Relaxed crystal structures

Rb4HfS4 (I-42m), relaxed in r2SCAN+rVV10:
{"group": "I-42m", "cell": {"a": 7.789, "c": 12.643}, "sites": [["Rb", "4c", 0, 0.5, 0], ["Rb", "4e", 0, 0, 0.3124], ["Hf", "2a", 0, 0, 0], ["S", "8i", 0.1782, 0.1782, 0.1095]]}

Rb3HfBiS2 (Imm2), relaxed in r2SCAN+rVV10:
{"group": "Imm2", "cell": {"a": 4.879, "b": 13.415, "c": 7.961}, "sites": [["Hf", "2a", 0, 0, 0], ["Bi", "2b", 0.5, 0, 0.1943], ["S", "4d", 0, 0.138, 0.8155], ["Rb", "2b", 0.5, 0, 0.6478], ["Rb", "4d", 0, 0.2153, 0.4162]]}

Rb3HfBi3 (Cm), relaxed in PBE:
{"group": "Cm", "cell": {"a": 17.503, "b": 4.771, "c": 7.468, "beta": 101.09}, "sites": [["Hf", "2a", 0, 0, 0], ["Bi", "2a", 0.0992, 0.5, 0.0425], ["Bi", "2a", 0.886, 0, 0.2319], ["Bi", "2a", 0.879, 0, 0.6714], ["Rb", "2a", 0.0237, 0.5, 0.5161], ["Rb", "2a", 0.7638, 0.5, 0.9047], ["Rb", "2a", 0.74, 0.5, 0.3722]]}

Rb4HfBi2S (Pm), relaxed in r2SCAN+rVV10:
{"group": "Pm", "cell": {"a": 8.318, "b": 4.975, "c": 8.095, "beta": 99.89}, "sites": [["Hf", "1a", 0, 0, 0], ["Bi", "1b", 0.035, 0.5, 0.1987], ["Bi", "1a", 0.6843, 0, 0.8046], ["S", "1a", 0.1939, 0, 0.8181], ["Rb", "1b", 0.9503, 0.5, 0.6584], ["Rb", "1b", 0.4362, 0.5, 0.0149], ["Rb", "1b", 0.367, 0.5, 0.5843], ["Rb", "1a", 0.7387, 0, 0.3299]]}

HfSeS2 (Pm), relaxed in r2SCAN+rVV10:
{"group": "Pm", "cell": {"a": 5.186, "b": 3.633, "c": 9.15, "beta": 97.54}, "sites": [["Hf", "1a", 0.284, 0, 0.651], ["Hf", "1b", 0.716, 0.5, 0.35], ["S", "1a", 0.7621, 0, 0.552], ["S", "1b", 0.2374, 0.5, 0.4493], ["S", "1b", 0.1249, 0.5, 0.8224], ["S", "1b", 0.5257, 0.5, 0.8201], ["Se", "1a", 0.4416, 0, 0.1719], ["Se", "1a", 0.8921, 0, 0.1618]]}

Rb3HfSbS2 (Cm), relaxed in PBE:
{"group": "Cm", "cell": {"a": 15.911, "b": 3.991, "c": 9.195, "beta": 119.28}, "sites": [["Hf", "2a", 0, 0, 0], ["Sb", "2a", 0.8637, 0.5, 0.7714], ["S", "2a", 0.1171, 0.5, 0.033], ["S", "2a", 0.9944, 0, 0.2543], ["Rb", "2a", 0.0277, 0, 0.6394], ["Rb", "2a", 0.1892, 0.5, 0.4363], ["Rb", "2a", 0.8036, 0.5, 0.1013]]}

Rb3HfSbS2 (Cm), relaxed in r2SCAN+rVV10:
{"group": "Cm", "cell": {"a": 15.325, "b": 3.957, "c": 9.033, "beta": 118.87}, "sites": [["Hf", "2a", 0, 0, 0], ["Sb", "2a", 0.8578, 0.5, 0.7828], ["S", "2a", 0.1208, 0.5, 0.026], ["S", "2a", 1.006, 0, 0.2675], ["Rb", "2a", 0.0674, 0, 0.6719], ["Rb", "2a", 0.2021, 0.5, 0.4323], ["Rb", "2a", 0.8157, 0.5, 0.1407]]}

Rb3HfAsS2 (Cm), relaxed in PBE:
{"group": "Cm", "cell": {"a": 16.223, "b": 3.875, "c": 8.985, "beta": 121.81}, "sites": [["Hf", "2a", 0, 0, 0], ["As", "2a", 0.8784, 0.5, 0.7906], ["S", "2a", 0.1248, 0.5, 0.038], ["S", "2a", 1.0019, 0, 0.2677], ["Rb", "2a", 0.0181, 0, 0.6392], ["Rb", "2a", 0.2024, 0.5, 0.4642], ["Rb", "2a", 0.8062, 0.5, 0.0893]]}

RbHf2AsS3 (Pm), relaxed in PBE:
{"group": "Pm", "cell": {"a": 6.415, "b": 3.766, "c": 8.644, "beta": 107.31}, "sites": [["Hf", "1a", 0, 0, 0], ["Hf", "1b", 0.5083, 0.5, -0.0087], ["As", "1b", 0.9116, 0.5, 0.1891], ["S", "1a", 0.4051, 0, 0.1591], ["S", "1b", 0.0956, 0.5, 0.8198], ["S", "1a", 0.5965, 0, 0.8143], ["Rb", "1a", 0.8257, 0, 0.4969]]}

RbHf2SbS3 (Pm), relaxed in PBE:
{"group": "Pm", "cell": {"a": 6.494, "b": 3.674, "c": 9.151, "beta": 110.69}, "sites": [["Hf", "1a", 0, 0, 0], ["Hf", "1b", 0.4968, 0.5, 0.9967], ["Sb", "1b", 0.9425, 0.5, 0.2328], ["S", "1a", 0.4098, 0, 0.1605], ["S", "1b", 0.0771, 0.5, 0.8296], ["S", "1a", 0.5838, 0, 0.8296], ["Rb", "1a", 0.7653, 0, 0.5183]]}

RbHf2AsS3 (Cm), relaxed in r2SCAN+rVV10:
{"group": "Cm", "cell": {"a": 16.122, "b": 3.74, "c": 6.35, "beta": 99.64}, "sites": [["Hf", "2a", 0, 0, 0], ["Hf", "2a", 0.9921, 0.5, 0.4796], ["As", "2a", 0.0971, 0.5, 0.2112], ["S", "2a", 0.0801, 0, 0.6887], ["S", "2a", 0.906, 0.5, 0.7913], ["S", "2a", 0.9014, 0, 0.2851], ["Rb", "2a", 0.2428, 0.5, 0.8582]]}
